Relaxed structures: amorphous Ti47Zr27Al26

A learned potential made each cell by melting and quenching, and DFT then relaxed it at 0 K.

A cell of the glass, with its volume free (26 Al, 47 Ti and 27 Zr atoms), relaxed in r2SCAN:
100
Lattice="12.2934 0 0 0 12.2934 0 0 0 12.2934" pbc="T T T"
Al 5.782 7.585 0.33
Ti 4.183 2.432 0.366
Ti 0.221 9.467 0.37
Ti 10.831 7.356 0.62
Al 6.777 3.21 0.832
Al 11.229 2.682 0.996
Ti 4.35 11.784 0.989
Al 3.648 9.143 1.15
Al 9.876 10.059 1.169
Ti 11.556 0.009 1.271
Zr 8.805 1.179 1.388
Zr 1.433 7.179 1.431
Ti 7.119 10.713 1.439
Ti 8.164 7.921 1.473
Al 2.187 3.705 1.714
Zr 9.224 4.836 1.713
Ti 3.881 6.02 1.725
Al 1.774 11.258 1.666
Ti 6.515 5.695 2.132
Ti 5.956 0.987 2.409
Ti 3.065 1.135 2.78
Al 4.71 3.508 2.827
Zr 12.165 4.875 2.859
Ti 0.573 1.984 3.171
Zr 5.645 8.372 3.216
Al 10.192 7.032 3.31
Zr 11.944 9.267 3.259
Al 10.281 2.701 3.418
Ti 8.69 9.345 3.725
Ti 2.634 9.635 3.658
Zr 10.216 12.035 3.687
Ti 4.756 11.249 3.797
Zr 7.443 3.316 3.885
Al 2.784 7.029 4.056
Ti 0.86 11.745 4.123
Ti 7.383 11.999 4.342
Ti 2.369 4.253 4.423
Ti 5.132 5.57 4.466
Ti 7.665 6.629 4.463
Al 9.849 4.893 4.778
Zr 5.184 1.672 5.107
Zr 0.156 6.397 5.284
Al 2.193 1.771 5.42
Ti 12.119 3.393 5.555
Ti 4.343 8.928 5.845
Ti 7.23 9.317 5.842
Ti 9.603 7.565 5.97
Zr 10.652 10.16 5.986
Zr 9.462 1.961 6.051
Zr 2.803 11.351 6.102
Zr 1.31 8.823 6.205
Al 3.062 6.255 6.484
Zr 12.278 0.269 6.554
Ti 7.789 4.577 6.607
Al 5.626 11.491 6.597
Ti 8.339 11.742 6.821
Zr 4.809 3.998 6.937
Zr 5.866 6.814 7.008
Al 10.806 5.252 7.348
Ti 1.871 3.753 7.415
Ti 6.996 1.929 7.505
Zr 3.966 1.358 7.842
Al 11.43 2.365 8.101
Ti 11.129 7.928 8.114
Al 1.133 6.513 8.204
Ti 5.978 9.27 8.318
Al 8.9 9.607 8.353
Ti 3.299 8.294 8.503
Zr 8.396 6.788 8.622
Ti 3.689 10.871 8.712
Ti 10.343 12.036 8.705
Ti 9.188 3.691 8.756
Zr 0.59 9.877 8.894
Ti 6.622 4.604 9.078
Zr 1.299 0.74 9.188
Ti 3.545 5.524 9.186
Zr 6.774 11.769 9.35
Zr 0.302 4.148 9.775
Ti 8.427 1.477 9.898
Al 5.785 7.145 9.995
Al 3.105 2.991 10.074
Ti 5.929 2.573 10.311
Al 10.528 6.128 10.287
Al 4.015 0.498 10.653
Ti 10.559 9.033 10.704
Ti 10.936 1.709 10.782
Ti 0.565 7.314 10.826
Ti 7.905 8.913 11.037
Al 11.924 11.561 10.985
Zr 5.274 10 11.131
Zr 2.31 10.483 11.213
Ti 3.302 7.526 11.28
Al 9.165 11.558 11.349
Zr 9.071 3.694 11.464
Ti 5.084 4.957 11.625
Ti 8.056 6.249 11.642
Ti 2.342 5.046 11.669
Al 6.539 0.527 12.012
Zr 1.437 1.465 12.266
Ti 11.981 4.966 12.276

A cell of the glass, with its volume free (26 Al, 47 Ti and 27 Zr atoms), relaxed in r2SCAN:
100
Lattice="12.2718 0 0 0 12.2718 0 0 0 12.2718" pbc="T T T"
Zr 10.122 1.695 0.015
Ti 0.589 2.747 0.245
Zr 2.553 8.802 0.249
Ti 7.443 7.087 0.347
Ti 8.254 4.197 0.465
Ti 5.196 0.071 0.674
Zr 10.396 6.569 1.034
Ti 5.743 9.187 1.131
Al 3.005 3.875 1.249
Ti 8.904 11.586 1.172
Ti 2.414 1.05 1.801
Al 7.377 1.694 1.798
Zr 5.793 4.831 1.858
Al 10.833 9.572 1.916
Al 10.625 3.772 1.974
Ti 1.198 10.381 1.989
Zr 11.821 0.145 2.266
Ti 8.287 8.777 2.323
Zr 3.762 10.62 2.345
Al 0.835 5.045 2.415
Ti 0.63 7.733 2.371
Ti 4.845 2.235 2.497
Zr 3.355 7.033 2.619
Ti 6.785 11.221 2.834
Ti 8.568 5.858 3.068
Al 6.207 7.277 3.053
Zr 9.731 1.4 3.455
Zr 0.585 2.503 3.805
Ti 8.136 3.667 3.877
Ti 9.289 10.745 4.093
Ti 4.808 0.244 4.222
Al 1.846 11.922 4.194
Zr 3.23 4.362 4.278
Ti 11.199 4.858 4.337
Zr 10.506 7.635 4.352
Ti 0.018 9.779 4.445
Ti 7.36 1.054 4.635
Zr 5.301 9.37 4.583
Ti 2.499 9.243 4.834
Zr 1.22 6.597 4.933
Al 5.597 3.022 5.03
Ti 7.992 8.443 5.249
Al 11.611 0.084 5.324
Ti 6.484 5.753 5.302
Al 4.048 6.94 5.685
Zr 2.922 1.758 5.799
Al 9.072 5.402 5.879
Ti 6.84 11.086 6.117
Zr 10.487 2.778 6.293
Al 0.96 3.927 6.299
Al 3.94 11.28 6.344
Al 9.209 0.154 6.4
Ti 10.427 9.773 6.421
Ti 7.692 2.979 6.843
Ti 11.549 6.107 6.888
Ti 1.284 11.08 6.912
Ti 4.7 4.581 7.071
Al 0.562 8.497 7.129
Ti 5.416 1.104 7.18
Ti 6.37 8.142 7.161
Al 0.516 1.476 7.441
Ti 9.2 7.477 7.746
Zr 3.422 8.974 7.737
Zr 2.163 5.962 7.881
Al 7.279 5.386 8.174
Ti 11.158 11.781 8.214
Ti 8.478 10.052 8.258
Al 9.945 4.695 8.416
Zr 2.946 2.595 8.463
Ti 7.769 0.7 8.608
Ti 5.94 10.642 8.615
Ti 3.018 11.966 8.899
Ti 4.936 6.663 8.959
Ti 10.47 1.812 9.21
Zr 5.842 3.016 9.191
Ti 10.838 9.233 9.154
Zr 0.369 3.765 9.335
Zr 11.943 6.777 9.711
Zr 1.198 9.922 9.776
Al 7.052 8.217 9.967
Ti 0.707 0.912 10.132
Ti 8.387 3.295 10.063
Al 2.664 7.445 10.143
Al 5.216 0.438 10.257
Ti 9.377 11.716 10.407
Zr 3.511 4.671 10.519
Ti 8.977 6.275 10.519
Zr 4.529 9.725 10.76
Ti 6.42 5.168 10.961
Ti 2.982 2.006 11.374
Al 10.731 4.354 11.366
Ti 7.043 10.722 11.391
Al 7.47 1.144 11.451
Zr 9.33 9.028 11.558
Zr 11.731 11.322 11.893
Al 2.477 11.634 11.875
Al 12.097 8.471 12.01
Zr 1.191 5.831 12.095
Al 4.582 6.866 12.066
Ti 5.46 2.834 12.155

A cell of the glass, with its volume free (26 Al, 47 Ti and 27 Zr atoms), relaxed in r2SCAN:
100
Lattice="12.2848 0 0 0 12.2848 0 0 0 12.2848" pbc="T T T"
Ti 3.052 2.068 0.141
Zr 4.417 6.851 0.232
Ti 8.819 4.129 0.337
Al 1.35 6.707 0.275
Ti 5.932 3.44 0.482
Ti 4.777 9.672 0.589
Al 0.394 0.958 0.714
Ti 9.433 6.781 0.873
Ti 11.651 8.53 1.013
Ti 2.218 9.176 0.955
Ti 8.173 1.381 1.203
Ti 10.095 11.628 1.181
Al 6.847 5.919 1.319
Ti 10.813 2.924 1.69
Ti 7.127 10.991 1.72
Ti 11.875 5.48 1.896
Al 0.613 10.923 2.008
Al 9.077 9.194 2.151
Al 4.132 3.268 2.44
Zr 2.813 0.591 2.532
Zr 1.226 3.022 2.54
Al 2.442 5.674 2.669
Ti 7.16 3.622 2.793
Al 3.745 8.036 2.841
Ti 6.375 8.521 2.821
Ti 4.107 10.706 2.891
Ti 5.973 0.946 2.962
Ti 1.023 8.067 3.128
Ti 11.454 0.665 3.262
Ti 9.611 4.837 3.298
Al 10.632 7.422 3.399
Ti 7.921 6.642 3.671
Ti 9.055 2.077 3.805
Zr 5.151 5.691 3.795
Ti 8.84 11.753 3.84
Zr 11.169 10.192 4.054
Ti 11.404 3.158 4.499
Al 6.313 10.97 4.53
Zr 1.767 10.469 4.671
Al 5.358 2.876 4.847
Zr 0.315 5.596 4.971
Al 1.082 1.119 5.074
Zr 2.705 3.664 5.058
Zr 8.562 9.229 5.072
Ti 2.823 7.033 5.267
Ti 4.479 9.192 5.263
Zr 7.841 4.229 5.525
Zr 4.073 0.118 5.55
Ti 12.019 8.179 5.665
Al 9.724 6.46 5.781
Ti 10.431 0.999 5.867
Zr 7.234 1.076 6.035
Zr 6.829 7.664 6.328
Ti 0.55 3.294 6.99
Zr 5.359 5.204 6.968
Zr 12.036 10.959 6.952
Ti 10.14 3.639 7.056
Al 8.901 11.284 7.154
Ti 2.389 5.414 7.387
Al 3.058 10.329 7.43
Ti 5.956 10.304 7.378
Zr 4.317 2.502 7.455
Ti 1.881 0.719 7.6
Al 4.208 7.788 7.684
Zr 1.281 8.066 7.9
Zr 10.07 8.601 7.908
Al 8.285 5.826 8.022
Al 11.525 1.309 8.247
Zr 11.403 5.968 8.167
Al 9.037 1.531 8.415
Ti 7.019 3.318 8.416
Zr 6.695 0.297 8.942
Ti 7.959 9.761 9.253
Zr 3.761 0.183 9.363
Ti 6.35 7.503 9.366
Al 1.277 10.64 9.396
Zr 2.271 3.139 9.548
Al 11.782 3.558 9.571
Ti 4.189 5.572 9.599
Ti 10.431 11.33 9.564
Al 9.277 4.154 9.815
Ti 1.422 5.852 10.023
Al 5.44 10.255 10.193
Ti 0.697 0.789 10.305
Al 4.996 2.801 10.339
Al 9.047 7.062 10.295
Ti 12.001 8.237 10.402
Zr 3.018 8.5 10.362
Ti 6.853 5.257 10.847
Ti 7.599 2.245 10.902
Zr 10.385 1.625 11.272
Al 8.17 11.693 11.401
Ti 11.178 5.607 11.453
Ti 9.746 9.386 11.591
Ti 12.117 10.758 11.683
Zr 2.622 11.496 11.93
Ti 0.571 3.597 12.095
Ti 3.123 4.523 12.136
Zr 7.098 8.57 12.118
Zr 5.512 0.409 12.241

A cell of the glass, with its volume free (26 Al, 47 Ti and 27 Zr atoms), relaxed in r2SCAN:
100
Lattice="12.2801 0 0 0 12.2801 0 0 0 12.2801" pbc="T T T"
Ti 11.528 11.268 0.039
Al 4.313 2.786 0.232
Al 3.717 10.269 0.244
Ti 7.241 2.451 0.537
Zr 9.654 4.508 0.703
Ti 6.296 4.86 0.672
Al 0.3 5.721 0.87
Ti 12.21 1.52 1.072
Ti 6.48 9.868 1.059
Ti 4.82 7.459 1.188
Zr 7.804 6.939 1.29
Ti 2.106 7.839 1.328
Ti 8.15 0.007 1.595
Ti 1.522 11.279 1.975
Zr 4.612 0.178 2.109
Ti 2.967 5.122 2.143
Al 11.956 9.201 2.118
Zr 9.099 9.611 2.099
Al 9.732 2.066 2.527
Ti 10.99 11.884 2.476
Ti 10.264 6.768 2.567
Al 4.055 9.599 2.623
Zr 2.308 2.231 2.694
Al 5.208 3.237 2.687
Zr 11.957 3.876 2.927
Ti 8.192 4.365 2.962
Al 5.807 5.815 3.234
Ti 6.583 8.496 3.448
Ti 7.172 1.553 3.507
Zr 0.646 6.863 3.68
Ti 3.48 7.185 3.74
Al 6.768 11.18 3.679
Al 1.886 9.334 4.245
Ti 12.048 1.39 4.309
Al 2.337 12.125 4.545
Ti 4.592 1.388 4.635
Ti 10.255 8.859 4.691
Zr 9.442 11.897 4.669
Ti 4.02 4.505 4.916
Al 12.135 10.958 4.892
Ti 1.647 4.861 5.015
Zr 8.196 6.649 5.023
Zr 10.776 5.788 5.201
Zr 4.572 10.162 5.305
Zr 9.249 2.628 5.449
Zr 6.539 3.747 5.39
Zr 5.402 7.16 5.797
Ti 6.666 0.526 6.035
Zr 7.652 9.662 6.04
Zr 2.157 2.283 6.127
Al 11.785 3.386 6.319
Al 0.103 8.296 6.264
Ti 2.661 7.371 6.463
Ti 3.91 0.113 6.876
Zr 1.895 10.544 7.057
Zr 12.154 0.626 7.283
Al 2.916 4.773 7.407
Ti 9.878 7.794 7.363
Ti 10.871 10.377 7.381
Al 8.952 0.29 7.459
Ti 0.372 5.843 7.569
Ti 4.735 2.567 7.663
Ti 5.697 5.075 7.655
Zr 9.394 4.955 7.829
Ti 7.546 2.778 8.02
Ti 4.457 9.003 8.082
Zr 7.017 7.499 8.394
Zr 5.887 11.495 8.479
Ti 10.325 2.376 8.641
Ti 0.81 3.362 8.718
Ti 2.41 1.071 8.915
Zr 8.381 10.101 8.878
Zr 1.274 8.392 8.958
Ti 3.929 6.486 9.145
Al 11.196 6.791 9.607
Al 0.616 11.187 9.694
Al 10.341 12.079 9.68
Ti 3.329 10.785 9.83
Ti 3.231 3.616 9.919
Ti 7.757 0.998 9.993
Ti 4.8 1.399 10.086
Ti 10.765 9.403 10.189
Zr 6.069 4.107 10.285
Al 12.277 1.478 10.55
Al 8.734 3.429 10.49
Ti 8.743 6.173 10.526
Ti 1.447 6.004 10.573
Ti 5.807 9.519 10.585
Zr 11.391 4.272 10.816
Al 6.081 6.897 11.108
Al 3.335 8.165 11.064
Al 8.337 8.613 11.413
Al 8.693 11.075 11.601
Al 3.797 5.481 11.826
Ti 1.017 9.464 11.821
Zr 5.911 12.194 11.849
Zr 2.4 0.533 11.922
Ti 9.794 1.45 11.959
Ti 1.569 3.425 12.187
Ti 10.871 7.618 12.213

A cell of the glass, with its volume free (26 Al, 47 Ti and 27 Zr atoms), relaxed in r2SCAN:
100
Lattice="12.2847 0 0 0 12.2847 0 0 0 12.2847" pbc="T T T"
Ti 3.522 9.307 0.344
Al 8.782 9.712 0.304
Al 10.633 11.464 0.484
Zr 8.235 2.959 0.619
Ti 6.125 4.85 0.553
Ti 7.305 7.428 0.56
Al 2.614 12.18 0.695
Ti 0.552 7.12 0.924
Al 6.098 10.241 1.009
Ti 1.213 2.363 1.285
Al 3.872 3.14 1.346
Ti 10.237 7.577 1.257
Ti 0.907 10.002 1.283
Al 10.803 1.696 1.378
Ti 3.535 5.897 1.487
Ti 5.22 0.487 1.668
Zr 11.198 4.629 1.674
Ti 5.161 8.096 2.377
Zr 8.411 12.214 2.377
Ti 0.245 12.201 2.459
Zr 8.493 5.768 2.675
Al 2.47 8.153 2.709
Ti 3.587 10.698 2.705
Al 8.114 8.817 2.793
Ti 10.731 9.917 2.818
Ti 6.355 2.779 2.915
Ti 1.428 4.922 2.922
Al 5.764 5.595 3.139
Al 9.342 2.852 3.447
Zr 2.716 1.101 3.491
Al 6.245 10.485 3.58
Zr 12.093 7.311 3.65
Zr 0.037 2.54 3.954
Ti 0.968 10.213 3.987
Zr 3.714 3.796 4.165
Ti 10.535 12.275 4.441
Ti 5.09 0.398 4.618
Zr 3.669 6.488 4.757
Ti 4.148 9.225 4.803
Ti 10.633 5.059 4.932
Ti 9.498 7.772 4.97
Ti 8.73 10.495 4.97
Zr 7.585 4.638 5.09
Zr 7.759 1.073 5.173
Zr 6.646 7.712 5.235
Ti 1.038 5.397 5.644
Al 1.599 8.255 5.767
Zr 2.739 11.312 5.92
Al 5.717 2.863 6.043
Ti 0.229 0.482 6.218
Ti 10.6 2.497 6.163
Zr 11.385 10.015 6.246
Al 3.436 1.731 6.308
Ti 6.362 10.387 6.266
Ti 11.454 7.118 6.587
Ti 1.134 2.924 6.782
Al 3.385 4.63 7.04
Ti 3.921 8.044 7.167
Ti 9.035 6.083 7.347
Ti 5.724 0.541 7.375
Ti 8.838 8.955 7.436
Zr 9.395 12.267 7.387
Zr 8.188 3.052 7.641
Zr 6.214 5.357 7.582
Al 11.536 4.705 7.774
Ti 4.421 10.648 8.11
Ti 1.787 9.654 8.163
Zr 1.621 6.707 8.332
Al 6.359 8.222 8.296
Zr 2.266 0.594 8.674
Zr 11.676 2.015 8.834
Al 11.296 8.619 8.754
Al 7.083 10.88 8.84
Zr 4.507 2.705 8.918
Al 12.112 11.409 8.912
Ti 4.452 6.157 9.16
Ti 1.615 3.977 9.474
Ti 7.12 1.16 9.593
Ti 9.535 4.3 9.773
Al 3.899 8.805 9.912
Zr 9.644 10.753 9.971
Al 6.872 3.773 10.267
Ti 7.046 6.376 10.351
Ti 9.124 7.938 10.372
Zr 11.693 6.103 10.521
Al 2.083 10.729 10.73
Zr 4.781 11.791 10.802
Zr 9.711 1.407 10.852
Ti 6.546 9.187 10.867
Ti 2.659 2.001 11.223
Ti 3.98 4.52 11.18
Ti 2.165 7.168 11.193
Zr 11.935 9.202 11.321
Ti 0.29 0.48 11.459
Ti 11.664 3.206 11.456
Al 5.498 2.152 11.759
Al 4.852 7.092 11.787
Zr 7.49 12.232 11.958
Ti 9.198 5.642 12.066
Al 1.479 4.732 12.23

A cell of the glass, with its volume free (26 Al, 47 Ti and 27 Zr atoms), relaxed in r2SCAN:
100
Lattice="12.2937 0 0 0 12.2937 0 0 0 12.2937" pbc="T T T"
Zr 0.74 4.788 0.039
Al 0.991 12.229 0.014
Al 11.207 10.49 0.084
Al 9.048 8.851 0.269
Ti 11.749 7.711 0.65
Al 6.772 12.155 0.724
Zr 2.637 2.234 1.035
Al 8.518 1.86 1.125
Zr 5.864 2.898 1.104
Ti 3.745 4.99 1.224
Zr 6.72 7.196 1.295
Ti 11.889 2.353 1.435
Ti 1.214 9.41 1.495
Al 3.929 7.714 1.661
Ti 9.457 11.812 1.66
Ti 4.93 10.266 1.912
Ti 11.291 5.117 1.999
Ti 8.502 4.475 2.087
Ti 1.558 6.581 2.153
Ti 2.554 11.512 2.268
Al 9.509 7.176 2.373
Al 4.705 0.677 2.496
Al 10.729 9.617 2.599
Zr 7.687 9.762 2.741
Zr 12.103 12.185 2.901
Ti 1.78 4.093 2.974
Al 5.939 5.097 3.018
Ti 9.835 2.022 3.418
Zr 7.33 0.648 3.529
Ti 12.094 7.541 3.588
Ti 2.604 8.982 3.729
Ti 2.148 1.358 4.042
Zr 4.348 3.047 3.95
Al 5.39 8.545 4.141
Al 12.108 2.839 4.29
Ti 10.088 4.918 4.274
Zr 3.51 6.23 4.307
Zr 7.698 6.713 4.472
Ti 9.721 11.391 4.465
Ti 4.613 11.254 4.593
Ti 7.74 3.546 4.715
Ti 9.544 8.809 4.98
Al 1.926 11.221 4.988
Ti 0.545 5.413 5.052
Ti 11.99 9.833 5.2
Ti 7.33 10.442 5.741
Ti 1.975 3.534 5.823
Zr 5.845 1.253 6.029
Al 1.377 7.812 6.034
Al 8.995 1.239 6.111
Zr 5.704 4.803 6.067
Ti 10.969 6.806 6.058
Zr 12.058 0.66 6.226
Ti 3.528 9.375 6.463
Zr 10.708 3.858 6.77
Zr 2.934 0.649 6.878
Ti 8.241 5.494 7.038
Zr 6.185 7.799 6.964
Zr 3.4 6.308 7.408
Al 8.978 8.185 7.518
Zr 10.212 10.829 7.473
Ti 5.365 11.103 7.531
Al 1.177 10.663 7.591
Ti 7.396 2.906 7.793
Ti 0.731 5.615 7.797
Zr 3.659 3.37 8.043
Ti 11.91 8.514 7.98
Al 0.722 2.636 8.23
Ti 7.689 0.24 8.441
Al 10.345 6.364 8.705
Ti 5.173 1.256 8.848
Al 7.594 9.898 8.82
Zr 10.147 1.869 8.973
Zr 5.884 5.06 9.035
Ti 2.509 8.131 9.089
Ti 3.376 10.884 9.345
Ti 12.243 0.035 9.427
Al 5.174 8.84 9.445
Al 8.755 4.424 9.599
Ti 2.499 1.164 9.73
Al 11.577 4.36 9.826
Ti 2.313 4.913 10.003
Zr 7.687 7.326 10.105
Ti 10.243 8.958 10.063
Al 0.095 6.965 10.225
Ti 5.998 11.53 10.332
Zr 0.936 9.822 10.579
Zr 7.445 1.963 10.777
Ti 4.328 3.192 11.005
Ti 8.673 11.267 11.007
Ti 0.492 2.278 11.054
Zr 4.692 6.549 11.18
Ti 10.595 0.776 11.742
Al 7.134 4.886 11.769
Zr 9.851 6.186 11.763
Ti 3.668 9.476 11.757
Al 2.077 7.321 11.871
Zr 3.936 0.037 12.021
Ti 10.086 3.457 11.986
Ti 6.517 9.582 12.008
